Relaxed structures: Na3NbS2Se2

In Na3NbS2Se2, one Se atom in 8 was replaced by P, Sb or Bi. All runs used one cell of 32 atoms, in which the atoms and the lattice relaxed.

Na3NbS2Se2 (Fmm2), relaxed in PBEsol:
{"group": "Fmm2", "cell": {"a": 9.444, "b": 10.897, "c": 7.383}, "sites": [["Na", "4a", 0, 0, 0.9973], ["Na", "8b", 0.25, 0.25, 0.4165], ["Nb", "4a", 0, 0, 0.4917], ["S", "8d", 0.1918, 0, 0.31], ["Se", "8c", 0, 0.1892, 0.6684]]}

P substituting for Se in Na3NbS2Se2 (Fmm2), 1 in 8, spin-polarized, relaxed in PBEsol:
32
Lattice="9.4814 0 0 4.7407 5.3876 -7.3132 4.7407 5.4402 7.3517" pbc="T T T"
S 6.553 5.397 -5.053
S 12.41 5.397 -5.053
Nb 4.741 5.399 -3.713
Na 9.481 5.391 -3.66
Se 9.481 2.064 -2.396
Se 4.741 3.341 -2.401
Se 14.222 7.459 -2.405
P 9.481 8.853 -2.435
S 7.669 5.42 -1.402
S 11.294 5.42 -1.402
Na 7.119 2.703 -0.577
Na 11.844 2.703 -0.577
Na 7.131 8.111 -0.59
Na 11.832 8.111 -0.59
Nb 9.481 5.434 -0.061
Na 4.741 5.414 0.015
Se 9.481 7.506 1.232
Se 4.741 2.04 1.265
Se 9.481 3.38 1.251
Se 14.222 8.747 1.282
S 6.582 5.411 2.273
S 12.38 5.411 2.273
Na 2.386 2.724 3.096
Na 7.095 2.724 3.096
Na 7.119 8.114 3.103
Na 11.843 8.114 3.103
Nb 14.222 5.44 3.613
Na 9.481 5.414 3.654
S 7.666 5.426 5.954
S 11.297 5.426 5.954
Na 4.741 5.415 7.307
Nb 9.481 5.421 7.297

P substituting for Se in Na3NbS2Se2 (Fmm2), 1 in 8, spin-polarized, relaxed in HSE06:
32
Lattice="9.3882 0 0 4.6941 5.5475 -7.6557 4.6941 5.5612 7.6662" pbc="T T T"
S 6.498 5.525 -5.195
S 12.278 5.525 -5.195
Nb 14.082 5.564 -3.856
Na 9.388 5.313 -3.734
Se 9.388 2.284 -2.673
Se 14.082 7.667 -2.626
Se 4.694 3.51 -2.547
P 9.388 9.337 -2.412
S 7.584 5.599 -1.342
S 11.192 5.599 -1.342
Na 7.065 2.781 -0.794
Na 11.712 2.781 -0.794
Na 7.042 8.319 -0.642
Na 11.735 8.319 -0.642
Na 9.388 0.078 0.042
Nb 9.388 5.553 -0.006
Na 4.694 5.49 0.077
Se 4.694 2.057 1.202
Se 9.388 3.437 1.213
Se 14.082 9.014 1.209
Se 9.388 7.595 1.313
S 6.518 5.519 2.509
S 12.258 5.519 2.509
Na 2.39 2.732 3.04
Na 6.998 2.732 3.04
Na 7.084 8.316 3.112
Na 11.692 8.316 3.112
Nb 14.082 5.678 3.815
Na 9.388 5.424 3.861
S 7.575 5.537 6.259
S 11.201 5.537 6.259
Nb 9.388 5.543 7.593

Sb substituting for Se in Na3NbS2Se2 (Fmm2), 1 in 8, spin-polarized, relaxed in PBEsol:
32
Lattice="9.314 0 0 4.657 5.5746 -7.627 4.657 5.4234 7.5134" pbc="T T T"
S 6.466 5.548 -5.216
S 12.162 5.548 -5.216
Nb 4.657 5.537 -3.867
Na 9.314 5.58 -3.769
Se 9.314 2.283 -2.64
Se 4.657 3.446 -2.591
Se 13.971 7.604 -2.596
Sb 9.314 8.995 -2.495
S 7.505 5.495 -1.407
S 11.123 5.495 -1.407
Na 2.319 2.717 -0.796
Na 6.995 2.717 -0.796
Na 11.731 8.16 -0.569
Na 16.21 8.16 -0.569
Nb 9.314 5.461 -0.062
Na 4.657 5.322 -0.046
Na 9.314 0.108 0.102
Se 4.657 2.097 1.116
Se 9.314 3.338 1.166
Se 13.971 8.986 1.188
Se 9.314 7.509 1.253
S 6.49 5.497 2.291
S 12.138 5.497 2.291
Na 7.028 2.718 2.963
Na 11.6 2.718 2.963
Na 11.64 8.263 3.032
Na 16.302 8.263 3.032
Nb 13.971 5.627 3.594
Na 9.314 5.501 3.736
S 7.485 5.353 6.078
S 11.143 5.353 6.078
Nb 9.314 5.412 7.41

Bi substituting for Se in Na3NbS2Se2 (Fmm2), 1 in 8, spin-polarized, relaxed in PBEsol:
32
Lattice="9.2805 0 0 4.6403 5.5614 -7.6875 4.6403 5.4425 7.5976" pbc="T T T"
Na 13.921 5.663 -7.524
S 6.448 5.549 -5.229
S 12.113 5.549 -5.229
Nb 13.921 5.549 -3.878
Na 9.281 5.52 -3.767
Se 9.281 2.31 -2.703
Se 4.64 3.451 -2.614
Se 13.921 7.631 -2.63
Bi 9.281 8.963 -2.466
S 7.472 5.507 -1.391
S 11.089 5.507 -1.391
Na 2.293 2.713 -0.838
Na 6.988 2.713 -0.838
Na 11.747 8.142 -0.528
Na 16.095 8.142 -0.528
Na 4.64 5.239 -0.001
Nb 9.281 5.469 -0.045
Se 4.64 2.136 1.087
Se 9.281 3.328 1.154
Se 13.921 9.03 1.236
Se 9.281 7.517 1.271
S 6.475 5.514 2.332
S 12.086 5.514 2.332
Na 6.997 2.727 2.944
Na 11.564 2.727 2.944
Na 11.577 8.276 3.062
Na 16.264 8.276 3.062
Nb 13.921 5.666 3.627
Na 9.281 5.477 3.807
S 7.45 5.368 6.164
S 11.111 5.368 6.164
Nb 9.281 5.452 7.493
